Relaxed structures from a DFT study of an N vacancy near the interface of SiO2 on Si3N4

They can include metastable forms and reference structures, such as a clean host or a free molecule. Learned potentials proposed many of the starting structures, and made any amorphous part.

A periodic cell (H11N80O75Si97, net moment 1 μB), relaxed in r2SCAN:
263
Lattice="11.3 0 0 0 11.3 0 0.0291 0.0511 25.4063" pbc="T T T"
O 6.264 10.154 0.125
Si 6.835 8.635 0.236
O 8.922 5.92 0.331
N 1.754 6.457 0.272
Si 3.179 9.74 0.284
O 10.461 10.595 0.312
N 10.683 7.86 0.38
Si 9.575 2.238 0.664
O 4.951 5.941 0.789
N 4.145 8.377 0.814
N 1.629 9.283 0.818
O 11.036 2.916 0.909
Si 1.116 1.999 1.031
Si 6.074 4.807 1.064
N 3.731 11.161 1.065
N 8.251 3.094 1.264
Si 3.421 3.84 1.341
Si 5.466 10.932 1.259
Si 9.963 6.609 1.355
N 6.216 1.063 1.588
O 2.506 2.54 1.649
N 5.035 3.533 1.724
N 9.215 0.863 1.821
N 6.584 7.983 1.827
N 11.146 5.46 1.898
Si 1.465 6.101 1.879
Si 10.579 11.125 1.876
Si 7.727 1.597 2.062
N 0.649 0.869 2.2
N 2.66 4.978 2.36
N 7.067 5.286 2.408
Si 4.992 8.443 2.38
Si 1.265 9.185 2.517
Si 5.472 2.174 2.706
Si 7.983 3.889 2.779
N 9.109 7.107 2.85
N 10.948 9.761 2.834
N 5.172 10.089 2.784
Si 7.355 6.929 2.932
N 1.407 7.512 2.925
H 10.239 9.039 2.918
Si 3.714 11.041 2.863
Si 10.922 4.549 3.346
N 7.026 2.55 3.401
N 2.36 10.156 3.482
N 4.254 1.301 3.617
H 3.517 7.05 3.568
N 0.852 3.414 3.725
N 9.448 3.787 3.686
N 4.382 7.544 3.733
Si 0.704 1.674 3.817
Si 2.306 4.322 3.901
H 9.711 1.811 4.063
N 10.462 1.25 4.433
N 11.082 5.899 4.504
Si 9.614 6.678 4.47
Si 1.151 6.96 4.584
N 6.819 7.382 4.582
N 2.339 5.786 4.801
N 1.949 1.105 4.901
N 3.349 3.577 5.036
Si 3.481 1.895 5.102
N 8.399 5.511 5.063
Si 1.899 10.655 5.088
H 7.425 2.419 5.189
Si 5.242 7.25 5.193
Si 9.031 3.988 5.416
N 0.335 10.374 5.67
Si 10.295 0.282 5.77
N 9.285 7.724 5.823
N 8.087 2.664 5.937
Si 7.791 6.806 5.906
Si 3.284 5.065 5.984
N 4.865 5.694 6.043
H 10.852 4.991 6.324
N 3.051 10.039 6.266
N 8.948 10.642 6.271
H 5.531 10.691 6.32
N 10.173 4.297 6.617
N 5.155 8.281 6.649
N 4.151 1.519 6.667
Si 9.342 9.038 6.872
Si 4.272 11.103 6.93
Si 3.464 8.474 6.987
N 10.763 0.846 7.295
N 2.329 5.234 7.43
Si 5.819 5.241 7.433
N 7.057 6.5 7.405
Si 0.392 10.635 7.372
Si 7.49 2.455 7.527
N 6.072 3.504 7.606
N 7.783 9.117 7.779
Si 8.036 10.861 7.76
N 6.832 0.825 7.898
Si 1.979 6.873 7.852
Si 6.432 8.084 7.916
N 10.805 9.268 7.941
N 1.663 0.22 8.134
Si 4.675 2.528 8.062
N 0.617 3.176 8.241
Si 10.275 3.808 8.216
Si 0.557 1.507 8.388
N 8.95 2.717 8.49
N 3.312 7.695 8.548
Si 1.983 4.082 8.644
N 4.247 10.808 8.667
N 3.29 3.095 8.883
N 5 5.489 8.902
N 0.666 6.984 8.993
Si 5.694 0.341 9.213
N 8.921 11.175 9.2
Si 0.264 8.623 9.319
Si 2.624 10.972 9.425
N 5.774 8.074 9.548
Si 9.435 1.483 9.592
H 5.35 4.861 9.617
N 10.264 4.875 9.563
Si 4.458 6.946 9.574
N 5.115 1.832 9.677
N 1.708 9.574 9.873
N 11.125 1.294 9.963
H 9.381 4.938 10.049
N 1.741 4.824 10.193
Si 0.286 5.747 10.216
N 6.503 10.644 10.305
Si 3.604 2.29 10.414
N 2.452 0.989 10.664
Si 8.088 11.191 10.687
N 10.926 8.701 10.912
Si 5.939 9.131 10.884
N 8.468 1.596 10.988
N 3.958 6.435 11.13
H 8.822 7.059 11.06
Si 0.685 0.869 11.367
Si 2.959 4.998 11.39
Si 1.208 9.218 11.476
N 3.711 3.456 11.728
Si 10 7.55 11.787
N 11.189 6.255 11.851
N 4.524 9.161 11.937
O 7.11 8.755 11.973
N 8.75 10.776 12.245
N 0.988 10.687 12.283
Si 3.808 7.63 12.36
N 2.074 8.001 12.392
Si 9.118 1.19 12.499
N 10.822 1.609 12.596
O 2.243 5.395 12.806
Si 1.178 6.61 12.944
O 5.645 4.742 12.966
Si 7.493 9.961 13.033
N 6.132 11.074 13.052
Si 4.567 3.536 13.275
N 9.65 8.164 13.349
Si 4.655 10.251 13.331
O 3.306 11.139 13.527
O 5.447 2.246 13.621
H 10.233 8.969 13.558
O 8.083 1.651 13.691
N 4.679 7.055 13.806
Si 1.742 10.761 13.805
O 7.482 6.764 13.925
Si 6.552 1.155 13.98
Si 6.036 5.967 13.951
Si 0.152 1.898 14.136
O 1.236 3.085 14.188
O 0.873 6.888 14.524
Si 8.445 7.952 14.547
O 0.946 0.571 14.633
O 3.639 3.748 14.635
O 1.568 9.43 14.674
N 7.617 9.463 14.679
N 4.886 9.56 14.919
O 10.294 2.204 15.201
Si 4.546 7.936 15.287
Si 2.279 3.295 15.427
O 6.225 5.169 15.361
O 6.433 0.543 15.495
Si 1.558 8.031 15.469
Si 6.325 10.202 15.654
O 3.075 7.652 15.878
O 9.139 7.775 15.992
O 2.448 1.874 16.249
O 5.668 7.42 16.367
O 1.553 4.366 16.462
Si 6.358 5.985 16.748
Si 10.259 2.004 16.799
O 10.524 5.788 16.82
O 0.807 8.254 16.872
O 8.758 1.575 17.143
O 0.094 0.961 17.26
Si 9.332 6.787 17.253
O 6.188 9.964 17.261
Si 1.701 0.898 17.37
Si 0.235 4.67 17.406
O 7.854 6.1 17.365
O 1.978 10.575 17.481
O 10.609 3.366 17.562
O 5.483 5.161 17.785
Si 1.21 9.261 18.093
O 4.69 2.804 18.359
Si 7.984 1.803 18.535
O 7.286 3.267 18.595
Si 5.845 10.784 18.624
O 4.386 0.172 18.745
O 6.843 0.719 18.708
O 2.265 1.579 18.733
Si 5.806 3.918 18.749
O 9.706 7.498 18.675
O 11.086 9.721 18.726
O 0.608 5.124 18.898
Si 3.835 1.654 19.12
O 2.075 8.392 19.183
Si 9.989 8.849 19.547
O 9.07 1.497 19.685
O 8.559 9.561 19.773
O 6.031 9.852 19.941
O 5.724 4.601 20.205
O 3.808 6.54 20.191
Si 0.731 4.976 20.502
Si 2.49 7.466 20.469
O 3.937 2.123 20.662
O 1.828 3.805 20.714
O 1.302 6.443 20.947
Si 7.371 9.843 20.858
O 10.624 8.756 21.049
Si 4.81 5.606 21.085
Si 8.97 0.998 21.222
O 10.639 4.55 21.279
Si 3.121 3.235 21.503
O 7.673 11.329 21.483
O 10.248 0.081 21.588
O 2.882 8.465 21.694
O 8.932 2.418 22.005
O 3.964 4.541 21.98
O 5.746 6.56 21.965
O 7.256 8.719 22.019
Si 10.841 9.977 22.126
Si 10.015 3.554 22.443
O 1.12 10.287 22.356
O 2.637 2.422 22.789
Si 6.772 7.41 22.869
Si 2.183 9.213 22.936
O 11.249 2.666 22.976
O 8.041 6.468 23.245
O 10.107 9.486 23.477
Si 1.379 2.908 23.648
O 9.295 4.321 23.682
O 1.443 4.591 23.691
O 1.252 8.151 23.742
O 3.662 6.543 23.977
O 3.22 9.821 24.037
Si 8.271 5.35 24.408
N 6.078 7.791 24.39
Si 2.519 5.492 24.527
H 9.474 1.797 24.701
O 1.466 1.854 24.878
O 6.856 4.757 24.992
Si 4.663 7.178 25.127
Si 9.926 9.277 25.064
O 3.311 4.245 25.194
Si 1.04 7.987 25.332
O 8.406 8.896 25.337

A periodic cell (H11N80O75Si97, net moment 1 μB), relaxed in r2SCAN:
263
Lattice="11.3 0 0 0 11.3 0 0.0291 0.0511 25.4063" pbc="T T T"
O 6.285 10.175 0.132
O 8.95 5.928 0.348
N 1.768 6.482 0.301
Si 6.845 8.653 0.262
Si 3.186 9.759 0.296
O 10.47 10.613 0.317
N 10.693 7.878 0.399
Si 9.601 2.267 0.673
O 4.965 5.97 0.809
N 4.163 8.409 0.841
N 1.638 9.304 0.833
O 11.057 2.952 0.917
Si 1.133 2.032 1.041
Si 6.089 4.838 1.077
N 3.745 11.191 1.055
N 8.272 3.121 1.265
Si 5.48 10.966 1.252
Si 3.433 3.874 1.355
Si 9.985 6.624 1.379
N 6.231 1.099 1.574
O 2.526 2.567 1.655
N 5.051 3.565 1.73
N 9.236 0.891 1.83
N 11.169 5.486 1.924
Si 1.487 6.152 1.925
N 6.596 8.01 1.862
Si 10.598 11.145 1.879
Si 7.745 1.623 2.056
N 0.66 0.901 2.207
N 2.681 5.012 2.37
N 7.088 5.31 2.42
Si 5.009 8.488 2.412
Si 1.277 9.186 2.538
Si 5.493 2.208 2.698
Si 8.012 3.913 2.784
N 10.964 9.791 2.848
N 5.192 10.142 2.784
Si 3.724 11.079 2.847
N 9.127 7.123 2.875
H 10.255 9.071 2.949
Si 7.372 6.948 2.96
N 1.427 7.535 2.971
N 7.046 2.571 3.399
Si 10.956 4.578 3.373
N 2.38 10.189 3.467
N 4.265 1.34 3.608
N 0.888 3.439 3.744
N 9.48 3.791 3.688
H 3.471 7.246 3.674
Si 0.72 1.702 3.822
N 4.396 7.637 3.798
Si 2.33 4.386 3.915
H 9.719 1.782 4.061
N 10.486 1.263 4.458
N 11.114 5.9 4.541
Si 9.652 6.675 4.485
N 6.837 7.396 4.619
Si 1.161 7.046 4.743
N 2.366 5.833 4.818
N 1.967 1.122 4.903
N 3.393 3.632 5.029
Si 3.471 1.96 5.057
N 8.407 5.502 5.058
Si 1.938 10.654 5.075
H 7.432 2.425 5.171
Si 5.262 7.328 5.247
Si 9.047 3.984 5.411
N 0.383 10.379 5.682
Si 10.332 0.264 5.771
N 8.086 2.665 5.93
Si 7.816 6.786 5.92
N 9.311 7.694 5.857
Si 3.293 5.109 6.003
H 5.578 10.846 6.022
N 4.87 5.774 6.091
N 3.128 10.069 6.23
H 10.854 4.983 6.326
N 8.997 10.596 6.278
N 4.15 1.6 6.637
N 10.171 4.294 6.629
N 5.327 8.393 6.722
Si 4.352 11.225 6.715
Si 9.408 8.999 6.901
N 10.776 0.822 7.311
N 2.336 5.241 7.443
Si 5.83 5.245 7.442
N 7.108 6.464 7.439
Si 3.868 8.955 7.386
Si 0.421 10.622 7.377
Si 7.499 2.435 7.513
N 6.08 3.493 7.643
Si 1.77 6.905 7.662
N 6.852 0.762 7.846
Si 8.105 10.825 7.762
N 7.894 9.078 7.867
Si 6.547 8.05 7.972
N 10.85 9.261 7.968
N 1.688 0.224 8.136
Si 4.66 2.54 8.054
N 0.625 3.167 8.242
Si 10.277 3.793 8.22
N 3.235 7.703 8.343
Si 0.561 1.504 8.393
N 4.295 10.573 8.444
N 8.948 2.695 8.487
Si 1.986 4.098 8.641
N 3.3 3.115 8.899
N 4.97 5.493 8.88
Si 5.721 0.218 9.105
N 0.659 6.947 9.059
N 8.932 11.182 9.217
Si 0.276 8.579 9.344
Si 2.587 10.946 9.432
Si 4.353 6.952 9.473
N 5.71 8.067 9.531
Si 9.434 1.486 9.611
N 5.009 1.647 9.565
N 10.259 4.825 9.593
H 5.342 4.936 9.64
N 1.736 9.539 9.894
N 11.131 1.288 9.974
H 9.352 4.96 10.017
N 1.712 4.766 10.217
Si 0.276 5.713 10.244
N 6.499 10.593 10.273
Si 3.591 2.252 10.392
N 2.462 0.947 10.661
Si 8.072 11.182 10.685
N 10.938 8.697 10.935
Si 5.922 9.094 10.89
N 8.452 1.589 11
N 3.892 6.451 11.058
H 8.839 7.057 11.062
Si 0.663 0.844 11.385
Si 2.95 4.976 11.369
Si 1.214 9.201 11.5
N 3.731 3.429 11.701
Si 10.013 7.539 11.804
N 11.184 6.232 11.882
N 4.504 9.151 11.924
O 7.093 8.725 11.975
N 8.73 10.756 12.238
Si 3.794 7.61 12.334
N 0.989 10.674 12.298
N 2.071 7.988 12.417
Si 9.103 1.168 12.508
N 10.807 1.582 12.608
O 2.266 5.381 12.803
O 5.642 4.728 12.942
Si 1.184 6.584 12.958
Si 7.479 9.937 13.032
N 6.122 11.056 13.037
Si 4.569 3.518 13.261
Si 4.643 10.236 13.325
N 9.643 8.163 13.357
O 3.301 11.133 13.532
O 5.451 2.231 13.609
H 10.219 8.973 13.564
O 8.077 1.621 13.707
N 4.684 7.035 13.771
Si 1.74 10.748 13.824
Si 6.042 5.947 13.934
O 7.487 6.746 13.923
Si 6.541 1.13 13.979
Si 0.145 1.883 14.145
O 1.24 3.063 14.177
O 0.877 6.865 14.537
O 0.934 0.554 14.646
O 3.638 3.729 14.619
Si 8.441 7.94 14.554
O 1.574 9.415 14.688
N 7.602 9.446 14.68
N 4.876 9.536 14.905
O 10.295 2.209 15.209
O 6.222 5.142 15.342
Si 4.548 7.908 15.26
Si 2.279 3.282 15.419
O 6.408 0.519 15.49
Si 1.566 8.011 15.477
Si 6.306 10.179 15.658
O 3.085 7.617 15.863
O 9.137 7.773 15.998
O 2.448 1.866 16.247
O 5.681 7.399 16.332
O 1.552 4.357 16.449
Si 6.364 5.963 16.728
Si 10.259 2.009 16.808
O 10.532 5.791 16.824
O 0.828 8.239 16.885
O 8.757 1.582 17.144
O 0.094 0.964 17.267
O 7.859 6.079 17.347
Si 9.333 6.781 17.258
O 6.161 9.948 17.264
Si 1.701 0.898 17.378
Si 0.243 4.67 17.407
O 1.976 10.575 17.486
O 10.612 3.37 17.568
O 5.484 5.151 17.77
Si 1.216 9.258 18.103
O 4.688 2.808 18.371
Si 7.982 1.8 18.538
O 7.282 3.262 18.602
Si 5.839 10.779 18.628
O 6.846 0.708 18.689
O 2.266 1.583 18.737
O 9.694 7.494 18.681
O 11.085 9.709 18.726
O 4.385 0.176 18.756
Si 5.806 3.922 18.755
O 0.628 5.125 18.894
Si 3.834 1.658 19.133
O 2.088 8.403 19.194
Si 9.987 8.846 19.555
O 9.069 1.495 19.686
O 8.558 9.561 19.78
O 6.033 9.855 19.948
O 5.735 4.625 20.201
O 3.823 6.556 20.204
Si 0.743 4.984 20.502
Si 2.501 7.476 20.482
O 3.938 2.127 20.673
O 1.843 3.817 20.719
O 1.309 6.453 20.944
Si 7.373 9.851 20.867
Si 4.826 5.622 21.096
O 10.623 8.758 21.056
Si 8.977 1.004 21.227
O 10.648 4.559 21.273
Si 3.132 3.248 21.514
O 7.673 11.341 21.483
O 10.249 0.081 21.592
O 2.886 8.474 21.709
O 8.948 2.427 22.004
O 3.983 4.551 21.984
O 5.763 6.569 21.983
O 7.257 8.735 22.032
Si 10.842 9.979 22.138
Si 10.025 3.569 22.446
O 1.121 10.29 22.363
O 2.647 2.445 22.803
Si 6.781 7.427 22.892
O 11.263 2.691 22.982
Si 2.185 9.22 22.952
O 8.059 6.498 23.267
O 10.106 9.492 23.488
Si 1.39 2.937 23.663
O 9.299 4.34 23.678
O 1.454 4.618 23.706
O 1.254 8.161 23.758
O 3.669 6.571 23.998
O 3.226 9.829 24.048
Si 8.29 5.373 24.424
N 6.086 7.811 24.412
Si 2.525 5.52 24.553
H 9.503 1.821 24.712
O 1.476 1.877 24.888
O 6.87 4.787 25.005
Si 9.934 9.288 25.08
O 3.325 4.271 25.205
Si 4.668 7.205 25.151
Si 1.051 8.005 25.354
O 8.417 8.905 25.361

A periodic cell (H11N80O75Si97, charge +1), relaxed in r2SCAN:
263
Lattice="11.3 0 0 0 11.3 0 0.0291 0.0511 25.4063" pbc="T T T"
O 6.296 10.184 0.134
Si 6.85 8.659 0.264
Si 3.187 9.764 0.321
O 10.487 10.612 0.32
O 8.986 5.907 0.362
N 1.794 6.526 0.385
N 10.698 7.892 0.434
Si 9.625 2.295 0.681
O 4.967 5.983 0.824
N 4.175 8.422 0.859
N 1.649 9.297 0.899
O 11.067 2.995 0.977
Si 1.141 2.065 1.063
Si 6.097 4.855 1.08
N 3.75 11.203 1.063
Si 5.489 10.977 1.246
N 8.28 3.133 1.258
Si 3.446 3.899 1.364
Si 9.995 6.629 1.393
N 6.237 1.112 1.565
O 2.533 2.598 1.687
N 5.06 3.579 1.737
N 9.251 0.909 1.83
N 6.61 8.019 1.872
Si 10.607 11.158 1.873
Si 7.754 1.633 2.04
N 11.2 5.529 1.981
Si 1.51 6.193 2.006
N 0.669 0.916 2.217
N 2.703 5.035 2.399
N 7.096 5.318 2.426
Si 5.028 8.504 2.419
Si 1.275 9.221 2.595
Si 5.505 2.217 2.694
Si 8.021 3.92 2.775
N 5.21 10.157 2.788
Si 3.743 11.089 2.847
N 9.137 7.114 2.894
N 10.958 9.817 2.871
Si 7.38 6.953 2.964
H 10.249 9.095 2.96
N 1.42 7.583 3.155
N 7.061 2.576 3.393
Si 10.972 4.574 3.39
N 2.397 10.219 3.483
N 4.28 1.343 3.608
N 9.49 3.806 3.686
H 3.474 7.296 3.688
Si 0.724 1.706 3.831
N 0.903 3.445 3.772
N 4.412 7.653 3.809
Si 2.363 4.353 3.914
H 9.708 1.701 4.015
N 10.494 1.266 4.47
Si 9.638 6.656 4.498
N 11.118 5.899 4.602
N 6.856 7.395 4.629
N 2.419 5.793 4.83
Si 1.194 6.919 4.844
N 1.973 1.144 4.922
N 3.438 3.615 5.023
Si 3.498 1.947 5.057
N 8.409 5.488 5.08
Si 1.963 10.69 5.082
H 7.421 2.406 5.164
Si 5.282 7.33 5.246
Si 9.041 3.958 5.405
N 0.412 10.347 5.669
Si 10.339 0.24 5.761
N 8.075 2.646 5.924
Si 7.823 6.777 5.938
N 9.326 7.68 5.869
Si 3.355 5.067 6.001
H 5.613 10.846 5.999
N 4.904 5.766 6.089
N 3.159 10.087 6.209
H 10.857 4.936 6.313
N 9.004 10.579 6.274
N 4.178 1.601 6.634
N 10.175 4.248 6.615
N 5.345 8.391 6.717
Si 4.395 11.234 6.7
Si 9.409 8.989 6.907
N 10.794 0.802 7.292
N 2.325 5.221 7.407
Si 3.898 8.989 7.363
Si 0.438 10.615 7.365
Si 7.504 2.422 7.512
Si 5.85 5.24 7.452
N 7.118 6.463 7.46
Si 1.76 6.843 7.634
N 6.094 3.493 7.661
N 6.856 0.753 7.843
Si 8.111 10.818 7.763
N 7.901 9.07 7.873
N 10.879 9.243 7.942
Si 6.548 8.05 7.976
N 1.699 0.212 8.131
Si 4.673 2.536 8.058
N 0.625 3.15 8.232
Si 10.274 3.769 8.21
N 3.183 7.707 8.222
Si 0.564 1.487 8.391
N 4.31 10.563 8.425
N 8.953 2.671 8.482
Si 1.979 4.077 8.631
N 3.306 3.117 8.885
N 4.934 5.503 8.851
N 0.646 6.941 8.978
Si 5.727 0.211 9.104
N 8.941 11.165 9.214
Si 0.29 8.581 9.33
Si 4.307 6.962 9.43
Si 2.59 10.94 9.434
N 5.654 8.083 9.503
Si 9.432 1.471 9.616
N 5.005 1.636 9.559
N 10.247 4.829 9.56
H 5.277 4.954 9.632
N 1.755 9.516 9.883
N 11.131 1.276 9.967
H 9.347 4.936 10.006
N 1.704 4.775 10.185
Si 0.262 5.707 10.214
N 6.501 10.577 10.259
Si 3.588 2.249 10.387
N 2.46 0.943 10.65
Si 8.072 11.163 10.683
N 10.943 8.686 10.908
Si 5.898 9.091 10.885
N 8.445 1.572 10.996
N 3.851 6.468 11.015
H 8.831 7.062 11.026
Si 0.65 0.84 11.39
Si 2.936 4.976 11.351
Si 1.214 9.195 11.494
N 3.719 3.432 11.682
N 11.181 6.236 11.841
Si 10 7.538 11.781
N 4.48 9.156 11.908
O 7.073 8.713 11.958
N 8.72 10.739 12.235
Si 3.782 7.61 12.319
N 0.983 10.667 12.285
N 2.059 7.982 12.407
Si 9.092 1.154 12.51
N 10.796 1.575 12.602
O 2.251 5.377 12.78
O 5.628 4.725 12.917
Si 1.17 6.581 12.946
Si 7.461 9.923 13.026
N 6.109 11.047 13.019
Si 4.559 3.515 13.252
N 9.633 8.153 13.334
Si 4.628 10.235 13.32
O 3.285 11.13 13.522
O 5.44 2.223 13.585
H 10.22 8.953 13.556
O 8.063 1.609 13.7
N 4.677 7.03 13.741
Si 1.727 10.741 13.823
Si 6.036 5.94 13.915
O 7.481 6.737 13.899
Si 6.525 1.121 13.969
Si 0.134 1.881 14.144
O 1.235 3.054 14.164
O 0.854 6.861 14.519
Si 8.433 7.927 14.54
O 0.916 0.545 14.637
O 3.627 3.726 14.603
O 1.556 9.402 14.675
N 7.585 9.43 14.669
N 4.861 9.526 14.891
O 10.283 2.209 15.203
Si 4.536 7.896 15.239
O 6.211 5.134 15.32
Si 2.27 3.277 15.413
O 6.39 0.506 15.476
Si 1.551 8 15.47
Si 6.289 10.167 15.655
O 3.071 7.593 15.83
O 9.141 7.764 15.976
O 2.44 1.86 16.237
O 5.671 7.387 16.306
O 1.544 4.355 16.435
Si 6.356 5.952 16.71
Si 10.252 2.008 16.806
O 10.53 5.791 16.819
O 0.832 8.232 16.885
O 8.749 1.582 17.14
Si 9.327 6.779 17.246
O 0.088 0.963 17.257
O 7.852 6.078 17.322
O 6.135 9.943 17.259
Si 1.695 0.898 17.376
Si 0.24 4.668 17.402
O 1.971 10.575 17.479
O 10.608 3.369 17.563
O 5.479 5.139 17.753
Si 1.214 9.258 18.103
O 4.678 2.811 18.391
Si 7.974 1.796 18.535
O 7.275 3.258 18.603
Si 5.826 10.777 18.628
O 6.842 0.699 18.677
O 2.256 1.587 18.734
O 9.68 7.497 18.669
O 11.081 9.705 18.722
O 4.375 0.179 18.768
Si 5.802 3.924 18.755
O 0.632 5.122 18.887
Si 3.821 1.659 19.146
O 2.09 8.416 19.201
Si 9.978 8.844 19.549
O 9.062 1.492 19.684
O 8.553 9.564 19.78
O 6.026 9.852 19.946
O 5.74 4.644 20.194
O 3.83 6.579 20.21
Si 0.737 4.992 20.496
Si 2.5 7.485 20.486
O 3.911 2.123 20.691
O 1.83 3.824 20.737
O 1.306 6.459 20.939
Si 7.366 9.856 20.863
Si 4.831 5.635 21.094
O 10.614 8.756 21.054
Si 8.971 1.005 21.225
O 10.638 4.573 21.266
O 7.665 0.046 21.481
Si 3.127 3.264 21.524
O 10.24 0.079 21.602
O 2.873 8.469 21.731
O 8.953 2.428 22.005
O 3.982 4.568 21.979
O 5.77 6.566 22
O 7.253 8.744 22.037
Si 10.829 9.973 22.137
Si 10.021 3.579 22.436
O 1.106 10.28 22.384
O 2.652 2.499 22.842
Si 6.786 7.437 22.896
O 11.267 2.721 22.987
Si 2.173 9.216 22.97
O 8.073 6.527 23.291
O 10.1 9.48 23.494
Si 1.382 2.981 23.682
O 9.292 4.345 23.674
O 1.423 4.665 23.767
O 1.252 8.16 23.801
O 3.649 6.598 24.027
O 3.202 9.832 24.078
Si 8.303 5.384 24.427
N 6.088 7.819 24.421
Si 2.51 5.555 24.599
H 9.571 1.846 24.72
O 1.461 1.92 24.911
O 6.88 4.811 25.015
Si 9.937 9.291 25.084
O 3.321 4.298 25.223
Si 4.672 7.219 25.162
Si 1.053 8.023 25.394
O 8.425 8.905 25.385
